Relaxed point defects in GaOBr (Pca21)

Each is one defect in a periodic cell, named by the atoms that it adds and removes. Nearby atoms may have rearranged, and its site needn't be the most stable one. Unless it was free, the lattice is the bulk crystal's, which may come from another functional.

N in place of one O atom (Br16Ga16NO15, charge -1), loosely relaxed in r2SCAN+rVV10:
48
Lattice="5.708 -8.7186 0 5.708 8.7186 0 5.708 0 10.1747" pbc="T T T"
Ga 3.285 -0.819 0.021
Ga 6.175 -7.824 0.06
O 9.242 -0.454 1.775
O 3.62 -0.309 1.772
O 6.445 0.357 1.765
N 12.122 0.392 1.796
Br 8.686 2.93 1.934
Br 5.768 -2.984 1.981
Br 8.77 -5.719 2.069
Br 5.579 5.632 2.066
Ga 5.231 -0.87 2.526
Ga 10.989 -0.864 2.497
Ga 8.115 0.829 2.513
Ga 2.314 0.896 2.522
O 5.01 -0.366 4.311
O 10.694 -0.416 4.327
O 7.858 0.344 4.294
O 7.885 -8.309 4.355
Br 8.488 5.767 4.494
Br 8.413 -2.992 4.617
Br 5.734 2.994 4.563
Br 11.38 2.968 4.57
Ga 11.896 0.83 5.044
Ga 9.05 -0.892 5.079
Ga 6.216 0.864 5.057
Ga 9.054 7.872 5.067
O 9.276 -0.334 6.847
O 14.998 -0.345 6.844
O 6.448 0.349 6.826
O 12.135 0.345 6.847
Br 8.665 2.996 7.026
Br 8.613 -5.738 7.099
Br 11.411 -2.971 7.072
Br 11.424 5.749 7.104
Ga 5.228 -0.836 7.629
Ga 10.909 -0.848 7.628
Ga 8.071 0.901 7.615
Ga 13.777 0.862 7.618
Br 11.441 -5.718 9.439
O 10.661 -0.341 9.403
O 16.356 -0.302 9.373
O 13.521 0.327 9.387
O 7.819 0.373 9.362
Br 14.184 -2.989 9.555
Br 11.4 2.986 9.6
Br 8.456 -2.948 9.688
Ga 14.752 -0.892 10.158
Ga 11.888 0.863 10.168

N in place of one O atom (Br16Ga16NO15, charge +1), loosely relaxed in r2SCAN+rVV10:
48
Lattice="5.708 -8.7186 0 5.708 8.7186 0 5.708 0 10.1747" pbc="T T T"
Ga 6.164 -7.805 0.012
O 9.219 -0.432 1.778
O 3.582 -0.309 1.759
O 6.412 0.378 1.763
N 12.104 0.465 1.785
Br 8.696 2.951 1.935
Br 5.768 -2.978 1.997
Br 5.682 5.732 2.075
Br 8.786 -5.673 2.182
Ga 5.205 -0.852 2.518
Ga 10.946 -0.782 2.511
Ga 2.333 0.905 2.534
Ga 8.076 0.851 2.511
O 10.671 -0.389 4.332
O 4.974 -0.343 4.298
O 7.828 0.351 4.29
O 13.564 0.399 4.346
Br 8.502 5.741 4.523
Br 8.46 -3.016 4.611
Br 5.749 3.039 4.598
Br 11.334 2.981 4.567
Ga 9.023 -0.876 5.07
Ga 11.884 0.84 5.062
Ga 6.184 0.869 5.052
Ga 9.034 7.867 5.068
O 14.985 -0.353 6.844
O 9.266 -0.345 6.841
O 6.432 0.369 6.824
O 12.122 0.364 6.852
Br 8.611 -5.728 7.119
Br 11.455 -2.974 7.114
Br 8.666 3.007 7.062
Br 11.455 5.748 7.12
Ga 5.22 -0.825 7.622
Ga 10.906 -0.843 7.622
Ga 8.068 0.888 7.601
Ga 13.773 0.858 7.619
O 10.642 -0.332 9.392
O 16.342 -0.287 9.37
O 13.499 0.316 9.382
O 7.803 0.373 9.355
Br 11.456 -5.662 9.465
Br 14.253 -3.029 9.644
Br 11.376 3.01 9.643
Br 8.455 -2.974 9.717
Ga 14.737 -0.877 10.158
Ga 8.986 -0.822 10.173
Ga 11.87 0.868 10.159

N in place of one O atom (Br16Ga16NO15, atomic moments summing to 0.7 μB), relaxed in r2SCAN+rVV10:
48
Lattice="5.708 -8.7186 0 5.708 8.7186 0 5.708 0 10.1747" pbc="T T T"
O 9.228 -0.39 1.778
O 3.577 -0.323 1.765
O 6.412 0.367 1.765
N 12.13 0.394 1.781
Br 8.645 2.956 1.92
Br 5.761 5.787 1.94
Br 8.703 -5.69 2.029
Br 5.739 -2.977 1.952
Ga 5.213 -0.867 2.532
Ga 8.057 0.872 2.531
Ga 10.887 -0.835 2.559
Ga 2.395 0.919 2.567
O 10.664 -0.38 4.349
O 4.977 -0.345 4.306
O 7.824 0.351 4.304
O 13.57 0.378 4.347
Br 11.381 2.938 4.424
Br 8.476 -2.998 4.523
Br 5.711 3.009 4.518
Br 8.495 5.738 4.505
Ga 9.009 -0.888 5.094
Ga 11.898 0.844 5.085
Ga 6.183 0.881 5.074
Ga 9.046 7.841 5.082
O 6.437 0.356 6.843
O 9.276 -0.359 6.858
O 14.995 -0.356 6.851
O 12.136 0.347 6.86
Br 8.673 2.979 7.03
Br 8.608 -5.74 7.064
Br 11.43 -2.995 7.073
Br 11.441 5.73 7.053
Ga 5.227 -0.869 7.615
Ga 10.922 -0.875 7.625
Ga 8.083 0.887 7.61
Ga 13.787 0.865 7.624
O 10.671 -0.347 9.395
O 16.369 -0.319 9.37
O 13.526 0.338 9.393
O 7.824 0.358 9.372
Br 11.434 -5.695 9.535
Br 8.494 -2.972 9.612
Br 14.228 -2.994 9.595
Br 11.385 2.992 9.608
Ga 11.884 -7.821 10.139
Ga 9.025 -0.854 10.168
Ga 14.745 -0.877 10.164
Ga 11.887 0.872 10.161
